Relaxed structures: Cmcm ZrSi2(010) on P21/c NdSe2(100)

5 cells of ZrSi2(010) on 2 of NdSe2(100), with [10-2] along [010]; the film is strained by +2.3% and +1.9% in the plane and −1.3% along its normal. The learned potential PET-MAD placed the film on the substrate, for up to three pairs of terminations. DFT then relaxed up to 6 Å on each side of the interface, with the rest of the substrate held and the rest of the film rigid, and the same atoms of each slab alone.

The interface (24 Nd, 48 Se, 40 Si and 20 Zr atoms), relaxed in r2SCAN+rVV10:
132
Lattice="8.3683 0 0 0 8.4023 0 0 0 51.84" pbc="T T F"
Se 1.005 3.106 6.781
Se 5.189 3.106 6.781
Se 1.088 7.308 6.784
Se 5.273 7.308 6.784
Nd 3.012 1.033 7.657
Nd 7.196 1.033 7.657
Nd 3.265 5.233 7.659
Nd 7.449 5.233 7.659
Se 0.762 0.947 9.996
Se 4.946 0.947 9.996
Se 2.856 3.174 10.027
Se 7.04 3.174 10.027
Se 1.33 5.15 9.996
Se 5.514 5.15 9.996
Se 3.421 7.375 10.026
Se 7.606 7.375 10.026
Nd 0.924 3.096 12.393
Nd 5.108 3.096 12.393
Nd 1.168 7.298 12.393
Nd 5.353 7.298 12.393
Se 3.11 1.014 13.186
Se 7.294 1.014 13.186
Se 3.167 5.215 13.186
Se 7.351 5.215 13.186
Se 1.018 3.115 15.425
Se 5.202 3.115 15.425
Se 1.075 7.316 15.425
Se 5.259 7.316 15.425
Nd 3.016 1.033 16.218
Nd 7.2 1.033 16.218
Nd 3.26 5.234 16.218
Nd 7.445 5.234 16.218
Se 0.757 0.962 18.53
Se 4.941 0.962 18.53
Se 1.335 5.163 18.53
Se 5.519 5.163 18.53
Se 2.849 3.186 18.568
Se 7.033 3.186 18.568
Se 3.427 7.387 18.568
Se 7.611 7.387 18.568
Nd 0.924 3.114 20.88
Nd 5.108 3.114 20.88
Nd 1.168 7.315 20.88
Nd 5.353 7.315 20.88
Se 3.11 1.032 21.673
Se 7.294 1.032 21.673
Se 3.167 5.233 21.673
Se 7.351 5.233 21.673
Se 1.018 3.133 23.912
Se 5.202 3.133 23.912
Se 1.075 7.334 23.912
Se 5.259 7.334 23.912
Nd 3.016 1.051 24.704
Nd 7.2 1.051 24.704
Nd 3.26 5.252 24.704
Nd 7.445 5.252 24.704
Se 4.889 1.018 27.012
Se 2.889 3.196 27.005
Se 1.299 5.179 26.988
Se 5.545 5.169 27.004
Se 3.269 7.396 27.024
Se 0.692 1.079 27.107
Se 7.108 3.178 27.082
Se 7.495 7.395 27.118
Nd 4.996 3.146 29.185
Nd 5.302 7.322 29.214
Nd 0.897 3.15 29.311
Nd 1.184 7.321 29.254
Se 3.152 5.247 29.951
Se 3.078 1.03 30.285
Se 7.469 5.32 30.332
Se 6.883 1.281 30.376
Zr 5.104 0.173 32.528
Zr 6.845 3.404 32.49
Zr 3.417 5.11 32.573
Zr 1.8 1.668 32.68
Zr 0.024 6.731 32.697
Si 5.879 5.981 33.135
Si 2.566 7.561 33.133
Si 4.311 2.666 33.189
Si 0.95 4.203 33.17
Si 7.66 0.864 33.288
Si 5.944 1.735 34.744
Si 7.615 5.082 34.724
Si 4.273 6.784 34.738
Si 0.959 0.035 34.815
Si 2.597 3.423 34.766
Zr 3.46 0.901 35.566
Zr 0.079 2.589 35.568
Zr 5.12 4.251 35.554
Zr 1.77 5.925 35.574
Zr 6.776 7.612 35.575
Si 5.115 0.053 37.677
Si 7.627 0.893 37.679
Si 1.768 1.733 37.677
Si 4.279 2.574 37.679
Si 6.789 3.414 37.677
Si 0.932 4.254 37.679
Si 3.442 5.094 37.677
Si 5.953 5.935 37.679
Si 0.094 6.775 37.677
Si 2.606 7.615 37.679
Zr 0.929 0.052 39.797
Zr 5.95 1.733 39.797
Zr 2.603 3.413 39.797
Zr 7.624 5.093 39.797
Zr 4.277 6.774 39.797
Si 3.441 0.892 40.568
Si 0.093 2.572 40.568
Si 5.114 4.253 40.568
Si 1.767 5.933 40.568
Si 6.788 7.614 40.568
Si 5.11 0.054 42.115
Si 1.763 1.734 42.115
Si 6.784 3.415 42.115
Si 3.436 5.095 42.115
Si 0.089 6.776 42.115
Zr 7.62 0.891 42.828
Zr 4.273 2.572 42.828
Zr 0.925 4.252 42.828
Zr 5.946 5.933 42.828
Zr 2.599 7.613 42.828
Si 0.927 0.062 44.97
Si 3.448 0.887 44.974
Si 5.948 1.742 44.97
Si 0.1 2.567 44.974
Si 2.601 3.423 44.97
Si 5.121 4.248 44.974
Si 7.622 5.103 44.97
Si 1.774 5.928 44.974
Si 4.275 6.784 44.97
Si 6.795 7.609 44.974

The strained slab of Cmcm ZrSi2(010) alone (40 Si and 20 Zr atoms), relaxed in r2SCAN+rVV10:
60
Lattice="8.3683 0 0 0 8.4023 0 0 0 25.6" pbc="T T F"
Zr 5.048 0.083 6.652
Zr 1.7 1.764 6.652
Zr 6.721 3.444 6.652
Zr 3.374 5.125 6.652
Zr 0.027 6.805 6.652
Si 7.558 0.923 6.973
Si 4.211 2.604 6.973
Si 0.863 4.284 6.973
Si 5.884 5.965 6.973
Si 2.537 7.645 6.973
Si 0.864 0.084 8.672
Si 5.885 1.764 8.672
Si 2.538 3.444 8.672
Si 7.559 5.125 8.672
Si 4.211 6.805 8.672
Zr 3.375 0.924 9.534
Zr 0.027 2.604 9.534
Zr 5.048 4.285 9.534
Zr 1.701 5.965 9.534
Zr 6.722 7.646 9.534
Si 5.05 0.084 11.631
Si 7.561 0.925 11.634
Si 1.702 1.765 11.631
Si 4.214 2.605 11.634
Si 6.723 3.445 11.631
Si 0.866 4.286 11.634
Si 3.376 5.126 11.631
Si 5.887 5.966 11.634
Si 0.029 6.806 11.631
Si 2.54 7.647 11.634
Zr 0.863 0.084 13.751
Zr 5.884 1.764 13.751
Zr 2.537 3.445 13.751
Zr 7.558 5.125 13.751
Zr 4.211 6.805 13.751
Si 3.375 0.923 14.522
Si 0.027 2.604 14.522
Si 5.048 4.284 14.522
Si 1.701 5.965 14.522
Si 6.722 7.645 14.522
Si 5.044 0.085 16.069
Si 1.697 1.766 16.069
Si 6.718 3.446 16.069
Si 3.37 5.127 16.069
Si 0.023 6.807 16.069
Zr 7.554 0.923 16.782
Zr 4.207 2.603 16.782
Zr 0.86 4.284 16.782
Zr 5.88 5.964 16.782
Zr 2.533 7.644 16.782
Si 0.862 0.093 18.924
Si 3.382 0.918 18.928
Si 5.883 1.774 18.924
Si 0.034 2.599 18.928
Si 2.535 3.454 18.924
Si 5.055 4.279 18.928
Si 7.556 5.135 18.924
Si 1.708 5.96 18.928
Si 4.209 6.815 18.924
Si 6.729 7.64 18.928

The interface (24 Nd, 48 Se, 40 Si and 20 Zr atoms), relaxed in r2SCAN+rVV10:
132
Lattice="8.3683 0 0 0 8.4023 0 0 0 51.84" pbc="T T F"
Se 1.005 3.106 6.793
Se 5.189 3.106 6.793
Se 1.088 7.308 6.796
Se 5.273 7.308 6.796
Nd 3.012 1.033 7.668
Nd 7.196 1.033 7.668
Nd 3.265 5.233 7.671
Nd 7.449 5.233 7.671
Se 0.762 0.947 10.007
Se 4.946 0.947 10.007
Se 2.856 3.174 10.039
Se 7.04 3.174 10.039
Se 1.33 5.15 10.007
Se 5.514 5.15 10.007
Se 3.421 7.375 10.038
Se 7.606 7.375 10.038
Nd 0.924 3.096 12.405
Nd 5.108 3.096 12.405
Nd 1.168 7.298 12.405
Nd 5.353 7.298 12.405
Se 3.11 1.014 13.198
Se 7.294 1.014 13.198
Se 3.167 5.215 13.198
Se 7.351 5.215 13.198
Se 1.018 3.115 15.437
Se 5.202 3.115 15.437
Se 1.075 7.316 15.437
Se 5.259 7.316 15.437
Nd 3.016 1.033 16.23
Nd 7.2 1.033 16.23
Nd 3.26 5.234 16.23
Nd 7.445 5.234 16.23
Se 0.757 0.962 18.542
Se 4.941 0.962 18.542
Se 1.335 5.163 18.542
Se 5.519 5.163 18.542
Se 2.849 3.186 18.579
Se 7.033 3.186 18.579
Se 3.427 7.387 18.579
Se 7.611 7.387 18.579
Nd 0.924 3.114 20.892
Nd 5.108 3.114 20.892
Nd 1.168 7.315 20.892
Nd 5.353 7.315 20.892
Se 3.11 1.032 21.684
Se 7.294 1.032 21.684
Se 3.167 5.233 21.684
Se 7.351 5.233 21.684
Se 1.018 3.133 23.923
Se 5.202 3.133 23.923
Se 1.075 7.334 23.923
Se 5.259 7.334 23.923
Nd 3.016 1.051 24.716
Nd 7.2 1.051 24.716
Nd 3.26 5.252 24.716
Nd 7.445 5.252 24.716
Se 0.749 1.007 27.033
Se 4.916 0.983 27.04
Se 1.34 5.175 27.035
Se 5.563 5.179 27.045
Se 2.945 3.219 27.07
Se 7.104 3.156 27.087
Se 3.331 7.382 27.072
Se 7.562 7.379 27.077
Nd 0.955 3.108 29.298
Nd 1.143 7.314 29.348
Nd 5.344 7.305 29.274
Nd 5.136 3.113 29.355
Se 3.089 1.009 30.118
Se 7.277 1.074 30.111
Se 3.155 5.189 30.117
Se 7.414 5.254 30.123
Si 4.341 1.409 32.248
Si 6.095 4.872 32.218
Si 2.764 6.448 32.232
Si 7.674 8.212 32.22
Si 1.042 3.131 32.473
Zr 1.882 0.616 32.909
Zr 6.901 2.282 32.899
Zr 3.538 3.985 32.918
Zr 0.194 5.646 32.907
Zr 5.22 7.333 33.042
Si 0.2 1.444 35.032
Si 2.718 2.288 35.036
Si 5.224 3.13 35.02
Si 7.723 3.977 35.037
Si 1.878 4.822 35.034
Si 1.038 7.332 35.028
Si 6.071 0.636 35.056
Si 4.375 5.631 35.059
Si 6.913 6.477 35.055
Si 3.526 8.187 35.054
Zr 4.385 1.453 37.183
Zr 1.038 3.133 37.183
Zr 6.059 4.814 37.183
Zr 2.712 6.494 37.183
Zr 7.733 8.175 37.183
Si 1.876 0.612 37.954
Si 6.897 2.292 37.954
Si 3.55 3.973 37.954
Si 0.202 5.653 37.954
Si 5.223 7.334 37.954
Si 0.203 1.454 39.486
Si 5.224 3.134 39.486
Si 1.877 4.815 39.486
Si 6.898 6.495 39.486
Si 3.55 8.176 39.486
Zr 6.06 0.614 40.257
Zr 2.713 2.294 40.257
Zr 7.734 3.975 40.257
Zr 4.386 5.655 40.257
Zr 1.039 7.336 40.257
Si 1.877 0.616 42.401
Si 4.389 1.455 42.399
Si 6.898 2.296 42.401
Si 1.042 3.135 42.399
Si 3.55 3.977 42.401
Si 6.063 4.816 42.399
Si 0.203 5.657 42.401
Si 2.716 6.496 42.399
Si 5.224 7.338 42.401
Si 7.736 8.177 42.399
Zr 0.199 1.452 44.503
Zr 5.22 3.132 44.503
Zr 1.873 4.813 44.503
Zr 6.894 6.493 44.503
Zr 3.546 8.174 44.503
Si 6.056 0.61 44.989
Si 2.709 2.291 44.989
Si 7.73 3.971 44.989
Si 4.382 5.652 44.989
Si 1.035 7.332 44.989

The strained slab of Cmcm ZrSi2(010) alone (40 Si and 20 Zr atoms), relaxed in r2SCAN+rVV10:
60
Lattice="8.3683 0 0 0 8.4023 0 0 0 25.6" pbc="T T F"
Si 4.393 1.442 6.595
Si 1.045 3.121 6.592
Si 6.066 4.803 6.595
Si 2.719 6.483 6.594
Si 7.74 8.162 6.596
Zr 1.882 0.602 7.066
Zr 6.904 2.282 7.066
Zr 3.555 3.962 7.066
Zr 0.209 5.642 7.066
Zr 5.23 7.323 7.067
Si 6.068 0.602 9.164
Si 0.209 1.443 9.162
Si 2.721 2.283 9.163
Si 5.23 3.123 9.162
Si 7.742 3.963 9.163
Si 1.883 4.803 9.162
Si 4.394 5.644 9.163
Si 6.904 6.484 9.163
Si 1.048 7.324 9.164
Si 3.556 8.164 9.162
Zr 4.393 1.442 11.287
Zr 1.046 3.122 11.287
Zr 6.067 4.803 11.287
Zr 2.72 6.483 11.287
Zr 7.741 8.164 11.287
Si 1.884 0.601 12.058
Si 6.905 2.281 12.058
Si 3.558 3.962 12.058
Si 0.21 5.642 12.058
Si 5.231 7.323 12.058
Si 0.211 1.443 13.589
Si 5.232 3.123 13.589
Si 1.885 4.804 13.589
Si 6.905 6.484 13.589
Si 3.558 8.165 13.589
Zr 6.068 0.603 14.36
Zr 2.721 2.283 14.36
Zr 7.742 3.964 14.36
Zr 4.394 5.644 14.36
Zr 1.047 7.325 14.36
Si 1.885 0.605 16.504
Si 4.397 1.444 16.502
Si 6.905 2.285 16.504
Si 1.05 3.124 16.502
Si 3.558 3.966 16.504
Si 6.071 4.805 16.502
Si 0.211 5.646 16.504
Si 2.723 6.485 16.502
Si 5.232 7.327 16.504
Si 7.744 8.166 16.502
Zr 0.207 1.441 18.606
Zr 5.228 3.121 18.606
Zr 1.881 4.802 18.606
Zr 6.902 6.482 18.606
Zr 3.554 8.163 18.606
Si 6.064 0.599 19.092
Si 2.717 2.28 19.092
Si 7.738 3.96 19.092
Si 4.39 5.641 19.092
Si 1.043 7.321 19.092

The interface (24 Nd, 48 Se, 40 Si and 20 Zr atoms), relaxed in r2SCAN+rVV10:
132
Lattice="8.3683 0 0 0 8.4023 0 0 0 51.2" pbc="T T F"
Se 1.005 3.106 6.581
Se 5.189 3.106 6.581
Se 1.088 7.308 6.584
Se 5.273 7.308 6.584
Nd 3.012 1.033 7.457
Nd 7.196 1.033 7.457
Nd 3.265 5.233 7.459
Nd 7.449 5.233 7.459
Se 0.762 0.947 9.796
Se 4.946 0.947 9.796
Se 2.856 3.174 9.827
Se 7.04 3.174 9.827
Se 1.33 5.15 9.796
Se 5.514 5.15 9.796
Se 3.421 7.375 9.826
Se 7.606 7.375 9.826
Nd 0.924 3.096 12.193
Nd 5.108 3.096 12.193
Nd 1.168 7.298 12.193
Nd 5.353 7.298 12.193
Se 3.11 1.014 12.986
Se 7.294 1.014 12.986
Se 3.167 5.215 12.986
Se 7.351 5.215 12.986
Se 1.018 3.115 15.225
Se 5.202 3.115 15.225
Se 1.075 7.316 15.225
Se 5.259 7.316 15.225
Nd 3.016 1.033 16.018
Nd 7.2 1.033 16.018
Nd 3.26 5.234 16.018
Nd 7.445 5.234 16.018
Se 0.757 0.962 18.33
Se 4.941 0.962 18.33
Se 1.335 5.163 18.33
Se 5.519 5.163 18.33
Se 2.849 3.186 18.368
Se 7.033 3.186 18.368
Se 3.427 7.387 18.368
Se 7.611 7.387 18.368
Nd 0.924 3.114 20.68
Nd 5.108 3.114 20.68
Nd 1.168 7.315 20.68
Nd 5.353 7.315 20.68
Se 3.11 1.032 21.473
Se 7.294 1.032 21.473
Se 3.167 5.233 21.473
Se 7.351 5.233 21.473
Se 1.018 3.133 23.711
Se 5.202 3.133 23.711
Se 1.075 7.334 23.711
Se 5.259 7.334 23.711
Nd 3.016 1.051 24.504
Nd 7.2 1.051 24.504
Nd 3.26 5.252 24.504
Nd 7.445 5.252 24.504
Se 4.901 0.974 26.808
Se 1.371 5.169 26.8
Se 3.397 7.401 26.829
Se 0.687 0.97 26.875
Se 2.889 3.203 26.86
Se 7.072 3.183 26.907
Se 5.582 5.174 26.87
Se 7.542 7.38 26.912
Nd 1.179 7.37 29.139
Nd 0.963 3.011 29.172
Nd 5.076 3.207 29.193
Nd 5.309 7.248 29.171
Se 3.281 0.919 29.923
Se 3.021 5.297 29.92
Se 7.035 1.123 29.983
Se 7.601 5.208 29.982
Si 0.814 2.376 32.128
Si 5.461 3.906 32.13
Si 4.983 6.616 32.221
Si 1.278 8.057 32.212
Si 4.006 0.608 32.282
Si 6.332 1.455 32.284
Si 8.305 4.813 32.273
Si 2.267 5.668 32.274
Si 3.142 3.13 32.387
Si 7.314 7.352 32.569
Zr 7.317 3.134 34.244
Zr 2.286 1.415 34.33
Zr 3.977 4.852 34.336
Zr 0.601 6.492 34.49
Zr 5.657 8.174 34.502
Si 8.15 0.628 35.146
Si 4.795 2.3 35.119
Si 1.469 3.965 35.123
Si 6.48 5.635 35.148
Si 3.129 7.333 35.163
Si 6.479 1.453 36.683
Si 3.131 3.133 36.683
Si 8.152 4.814 36.683
Si 4.805 6.494 36.683
Si 1.458 8.175 36.683
Zr 3.967 0.613 37.454
Zr 0.62 2.294 37.454
Zr 5.641 3.974 37.454
Zr 2.294 5.654 37.454
Zr 7.315 7.335 37.454
Si 8.153 0.613 39.572
Si 2.295 1.452 39.569
Si 4.806 2.293 39.572
Si 7.316 3.133 39.569
Si 1.459 3.973 39.572
Si 3.968 4.814 39.569
Si 6.48 5.654 39.572
Si 0.621 6.494 39.569
Si 3.132 7.334 39.572
Si 5.642 8.174 39.569
Zr 6.476 1.451 41.664
Zr 3.128 3.131 41.664
Zr 8.149 4.812 41.664
Zr 4.802 6.492 41.664
Zr 1.454 8.173 41.664
Si 3.966 0.611 42.537
Si 0.619 2.291 42.537
Si 5.64 3.971 42.537
Si 2.293 5.652 42.537
Si 7.314 7.332 42.537
Si 2.289 1.451 44.225
Si 7.31 3.131 44.225
Si 3.963 4.812 44.225
Si 0.616 6.493 44.225
Si 5.637 8.173 44.225
Zr 8.148 0.612 44.531
Zr 4.801 2.292 44.531
Zr 1.453 3.972 44.531
Zr 6.474 5.653 44.531
Zr 3.127 7.333 44.531

The strained slab of Cmcm ZrSi2(010) alone (40 Si and 20 Zr atoms), relaxed in r2SCAN+rVV10:
60
Lattice="8.3683 0 0 0 8.4023 0 0 0 25.6" pbc="T T F"
Si 3.963 0.603 6.66
Si 6.473 1.44 6.672
Si 0.616 2.283 6.66
Si 3.126 3.12 6.672
Si 5.637 3.963 6.66
Si 8.147 4.801 6.672
Si 2.289 5.644 6.66
Si 4.8 6.481 6.672
Si 7.31 7.324 6.66
Si 1.453 8.161 6.672
Zr 2.289 1.441 8.85
Zr 7.31 3.122 8.85
Zr 3.963 4.802 8.85
Zr 0.616 6.482 8.85
Zr 5.637 8.163 8.85
Si 8.147 0.601 9.508
Si 4.8 2.281 9.508
Si 1.452 3.962 9.508
Si 6.473 5.642 9.508
Si 3.126 7.323 9.508
Si 6.473 1.441 11.079
Si 3.126 3.122 11.079
Si 8.147 4.802 11.079
Si 4.8 6.482 11.079
Si 1.453 8.163 11.079
Zr 3.962 0.601 11.85
Zr 0.615 2.282 11.85
Zr 5.636 3.962 11.85
Zr 2.289 5.643 11.85
Zr 7.31 7.323 11.85
Si 8.148 0.601 13.968
Si 2.29 1.441 13.965
Si 4.801 2.281 13.968
Si 7.311 3.121 13.965
Si 1.454 3.962 13.968
Si 3.963 4.802 13.965
Si 6.475 5.642 13.968
Si 0.616 6.482 13.965
Si 3.127 7.322 13.968
Si 5.637 8.162 13.965
Zr 6.47 1.439 16.06
Zr 3.123 3.119 16.06
Zr 8.144 4.8 16.06
Zr 4.797 6.48 16.06
Zr 1.449 8.161 16.06
Si 3.961 0.599 16.932
Si 0.614 2.279 16.932
Si 5.635 3.959 16.932
Si 2.288 5.64 16.932
Si 7.309 7.32 16.932
Si 2.284 1.439 18.621
Si 7.305 3.12 18.621
Si 3.958 4.8 18.621
Si 0.611 6.481 18.621
Si 5.631 8.161 18.621
Zr 8.143 0.6 18.927
Zr 4.795 2.28 18.927
Zr 1.448 3.961 18.927
Zr 6.469 5.641 18.927
Zr 3.122 7.321 18.927
